Relaxed structures: Fm-3m Pt(100) on Pnma PbCl2(001)

17 cells of Pt(100) on 4 of PbCl2(001), with [01-2] along [1-10]; the film is strained by +4.3% and −0.3% in the plane and −3.5% along its normal. The learned potential PET-MAD placed the film on the substrate, for up to three pairs of terminations. DFT then relaxed up to 6 Å on each side of the interface, with the rest of the substrate held and the rest of the film rigid, and the same atoms of each slab alone.

The interface (Cl64Pb32Pt102), relaxed in r2SCAN+rVV10:
198
Lattice="4.524 7.5669 0 -13.5719 7.5669 0 0 0 43.2" pbc="T T F"
Cl -10.181 7.47 7.568
Cl -5.657 7.47 7.568
Cl -1.133 7.47 7.568
Cl 3.391 7.47 7.568
Cl -3.392 2.604 8.221
Cl 1.132 2.604 8.221
Cl -7.916 10.171 8.221
Cl -3.392 10.171 8.221
Pb -7.919 5.754 8.323
Pb -3.395 5.754 8.323
Pb 1.129 5.754 8.323
Pb -7.919 13.321 8.323
Pb -1.131 1.764 9.755
Cl -5.658 4.725 9.759
Cl -1.134 4.725 9.759
Pb -10.179 9.331 9.755
Pb -5.655 9.331 9.755
Pb -1.131 9.331 9.755
Cl -10.182 12.292 9.759
Cl -5.658 12.292 9.759
Cl -12.44 7.31 10.545
Cl -7.916 7.31 10.545
Cl -3.392 7.31 10.545
Cl 1.132 7.31 10.545
Cl -3.392 3.644 12.157
Cl 1.132 3.644 12.157
Cl -7.915 11.211 12.157
Cl -3.391 11.211 12.157
Pb -5.655 5.584 12.737
Pb -1.131 5.584 12.737
Pb -10.179 13.151 12.737
Pb -5.655 13.151 12.737
Cl -1.131 1.077 12.934
Cl -10.179 8.643 12.934
Cl -5.655 8.644 12.934
Cl -1.131 8.644 12.934
Cl -7.917 6.49 14.292
Cl -3.393 6.49 14.292
Cl 1.131 6.49 14.292
Cl -7.917 14.057 14.292
Pb -3.393 1.983 14.49
Pb 1.131 1.983 14.49
Pb -7.917 9.55 14.49
Pb -3.393 9.55 14.49
Cl -5.655 3.947 15.082
Cl -1.131 3.947 15.082
Cl -10.179 11.514 15.082
Cl -5.655 11.514 15.082
Cl -10.179 7.73 16.672
Cl -5.655 7.73 16.672
Cl -1.131 7.73 16.672
Cl 3.393 7.73 16.672
Pb -7.917 5.766 17.264
Pb -3.393 5.766 17.264
Pb 1.131 5.766 17.264
Pb -7.917 13.333 17.264
Cl -3.393 2.707 17.462
Cl 1.131 2.707 17.462
Cl -7.917 10.274 17.462
Cl -3.393 10.274 17.462
Cl -5.655 4.86 18.819
Cl -1.131 4.86 18.819
Cl -10.179 12.427 18.819
Cl -5.655 12.427 18.819
Pb -1.131 1.801 19.017
Pb -10.179 9.367 19.017
Pb -5.655 9.367 19.017
Pb -1.131 9.367 19.017
Cl -12.478 7.388 19.577
Cl -7.871 7.419 19.583
Cl -3.372 7.412 19.619
Cl 1.114 7.398 19.604
Cl -8.082 11.165 21.149
Cl 1.132 3.785 21.19
Cl -3.44 11.423 21.234
Cl -3.318 4.017 21.266
Pb -5.608 5.66 21.587
Pb -1.053 5.784 21.688
Pb -10.224 13.123 21.686
Pb -5.849 12.977 21.755
Cl -1.137 1.059 21.941
Cl -10.252 8.361 21.951
Cl -1.003 8.853 21.952
Cl -5.567 8.514 22.055
Cl 1.18 6.512 23.652
Cl -3.067 6.735 23.716
Pb -12.409 9.304 23.722
Cl -8.125 13.915 23.691
Pb -7.932 8.931 23.776
Pb -3.28 1.877 23.864
Cl -1.018 4.033 23.941
Cl -8.402 5.997 23.856
Pb -3.188 9.619 23.873
Cl -6.052 11.109 24.044
Cl -10.225 11.324 23.962
Cl -5.384 4.352 24.08
Pt 1.019 6.869 26.03
Pt -8.623 14.055 26.038
Pt -1.11 4.957 26.135
Pt -9.216 6.084 26.109
Pt -2.899 7.217 26.062
Pt -10.732 12.157 26.141
Pt -1.341 1.025 26.184
Pt -5.176 5.498 26.181
Pt -10.946 8.201 26.205
Pt -0.781 8.976 26.179
Pt -6.799 11.802 26.188
Pt 0.809 2.715 26.329
Pt -6.925 7.717 26.258
Pt -4.739 9.297 26.323
Pt -8.752 9.835 26.313
Pt -2.667 11.054 26.335
Pt -3.181 3.123 26.372
Pt 3.074 6.488 28.032
Pt -0.919 6.87 28.031
Pt -4.691 11.462 28.044
Pt -5.184 3.394 28.136
Pt 0.939 4.787 28.08
Pt -3.062 5.19 28.097
Pt -7.117 5.623 28.087
Pt -4.91 7.285 28.113
Pt -12.917 8.251 28.126
Pt 1.2 8.629 28.11
Pt -2.756 9.038 28.13
Pt -6.769 9.672 28.124
Pt -10.771 10.122 28.139
Pt -8.658 11.939 28.079
Pt -6.521 13.664 28.074
Pt -1.181 2.956 28.152
Pt -8.926 7.849 28.154
Pt -1.327 0.914 29.988
Pt 0.799 2.713 29.994
Pt -3.194 3.132 29.986
Pt -1.054 4.939 29.999
Pt -5.066 5.365 30.005
Pt -9.042 5.833 29.999
Pt 1.082 6.713 29.996
Pt -2.91 7.139 30.01
Pt -6.905 7.618 29.999
Pt -10.908 8.065 30.001
Pt -0.787 8.911 29.975
Pt -4.785 9.374 29.959
Pt -8.782 9.854 29.99
Pt -2.68 11.142 29.96
Pt -6.648 11.628 29.98
Pt -10.636 12.082 29.992
Pt -8.501 13.854 29.999
Pt -1.194 2.935 31.867
Pt -5.186 3.38 31.867
Pt 0.935 4.716 31.867
Pt -3.057 5.161 31.867
Pt -7.048 5.606 31.867
Pt 3.064 6.496 31.867
Pt -0.928 6.941 31.867
Pt -4.919 7.386 31.867
Pt -8.911 7.831 31.867
Pt -12.903 8.276 31.867
Pt 1.201 8.722 31.867
Pt -2.79 9.167 31.867
Pt -6.782 9.612 31.867
Pt -10.774 10.057 31.867
Pt -4.653 11.392 31.867
Pt -8.645 11.837 31.867
Pt -6.516 13.618 31.867
Pt -1.326 0.932 33.761
Pt 0.803 2.712 33.761
Pt -3.189 3.157 33.761
Pt -1.06 4.938 33.761
Pt -5.051 5.383 33.761
Pt -9.043 5.828 33.761
Pt 1.069 6.718 33.761
Pt -2.923 7.163 33.761
Pt -6.914 7.608 33.761
Pt -10.906 8.053 33.761
Pt -0.794 8.944 33.761
Pt -4.785 9.389 33.761
Pt -8.777 9.834 33.761
Pt -2.656 11.169 33.761
Pt -6.648 11.614 33.761
Pt -10.64 12.06 33.761
Pt -8.511 13.84 33.761
Pt -1.194 2.935 35.608
Pt -5.185 3.38 35.608
Pt 0.935 4.716 35.608
Pt -3.056 5.161 35.608
Pt -7.048 5.606 35.608
Pt 3.064 6.496 35.608
Pt -0.927 6.941 35.608
Pt -4.919 7.386 35.608
Pt -8.911 7.832 35.608
Pt -12.903 8.277 35.608
Pt 1.201 8.722 35.608
Pt -2.79 9.167 35.608
Pt -6.782 9.612 35.608
Pt -10.774 10.057 35.608
Pt -4.653 11.392 35.608
Pt -8.645 11.838 35.608
Pt -6.516 13.618 35.608

The strained slab of Fm-3m Pt(100) alone (Pt102), relaxed in r2SCAN+rVV10:
102
Lattice="4.524 7.5669 0 -13.5719 7.5669 0 0 0 22.4" pbc="T T F"
Pt -1.33 0.938 6.546
Pt 0.798 2.719 6.546
Pt -3.194 3.165 6.546
Pt -1.065 4.944 6.545
Pt -5.056 5.39 6.546
Pt -9.047 5.834 6.546
Pt 1.065 6.725 6.546
Pt -2.928 7.17 6.545
Pt -6.918 7.613 6.546
Pt -10.911 8.061 6.546
Pt -0.799 8.952 6.545
Pt -4.79 9.394 6.546
Pt -8.783 9.843 6.546
Pt -2.661 11.176 6.546
Pt -6.654 11.622 6.546
Pt -10.645 12.067 6.546
Pt -8.516 13.847 6.546
Pt -1.198 2.942 8.388
Pt -5.189 3.386 8.389
Pt 0.931 4.722 8.388
Pt -3.06 5.167 8.388
Pt -7.052 5.611 8.389
Pt 3.06 6.503 8.389
Pt -0.932 6.948 8.387
Pt -4.923 7.392 8.389
Pt -8.915 7.838 8.387
Pt -12.907 8.283 8.388
Pt 1.197 8.728 8.387
Pt -2.794 9.173 8.388
Pt -6.786 9.618 8.387
Pt -10.778 10.063 8.388
Pt -4.657 11.398 8.387
Pt -8.649 11.844 8.389
Pt -6.52 13.624 8.388
Pt -1.331 0.938 10.265
Pt 0.797 2.719 10.265
Pt -3.194 3.164 10.265
Pt -1.065 4.944 10.265
Pt -5.057 5.389 10.265
Pt -9.049 5.834 10.265
Pt 1.064 6.725 10.265
Pt -2.928 7.17 10.265
Pt -6.92 7.615 10.265
Pt -10.911 8.06 10.265
Pt -0.799 8.95 10.265
Pt -4.791 9.395 10.265
Pt -8.782 9.841 10.265
Pt -2.662 11.176 10.265
Pt -6.653 11.621 10.265
Pt -10.646 12.066 10.265
Pt -8.516 13.847 10.265
Pt -1.198 2.941 12.147
Pt -5.19 3.386 12.147
Pt 0.931 4.722 12.147
Pt -3.061 5.167 12.147
Pt -7.053 5.612 12.147
Pt 3.06 6.502 12.147
Pt -0.932 6.947 12.147
Pt -4.924 7.393 12.147
Pt -8.915 7.838 12.147
Pt -12.907 8.283 12.147
Pt 1.197 8.728 12.147
Pt -2.795 9.173 12.147
Pt -6.787 9.618 12.147
Pt -10.778 10.063 12.147
Pt -4.658 11.399 12.147
Pt -8.649 11.844 12.147
Pt -6.521 13.624 12.147
Pt -1.33 0.938 14.041
Pt 0.799 2.718 14.041
Pt -3.193 3.164 14.041
Pt -1.064 4.944 14.041
Pt -5.056 5.389 14.041
Pt -9.048 5.834 14.041
Pt 1.065 6.724 14.041
Pt -2.927 7.17 14.041
Pt -6.919 7.615 14.041
Pt -10.911 8.06 14.041
Pt -0.798 8.95 14.041
Pt -4.79 9.395 14.041
Pt -8.782 9.84 14.041
Pt -2.661 11.175 14.041
Pt -6.653 11.621 14.041
Pt -10.644 12.066 14.041
Pt -8.515 13.846 14.041
Pt -1.198 2.942 15.889
Pt -5.19 3.387 15.889
Pt 0.931 4.722 15.889
Pt -3.061 5.167 15.889
Pt -7.053 5.612 15.889
Pt 3.06 6.503 15.889
Pt -0.932 6.948 15.889
Pt -4.924 7.393 15.889
Pt -8.915 7.838 15.889
Pt -12.907 8.283 15.889
Pt 1.197 8.728 15.889
Pt -2.795 9.173 15.889
Pt -6.787 9.618 15.889
Pt -10.778 10.063 15.889
Pt -4.657 11.399 15.889
Pt -8.649 11.844 15.889
Pt -6.52 13.624 15.889
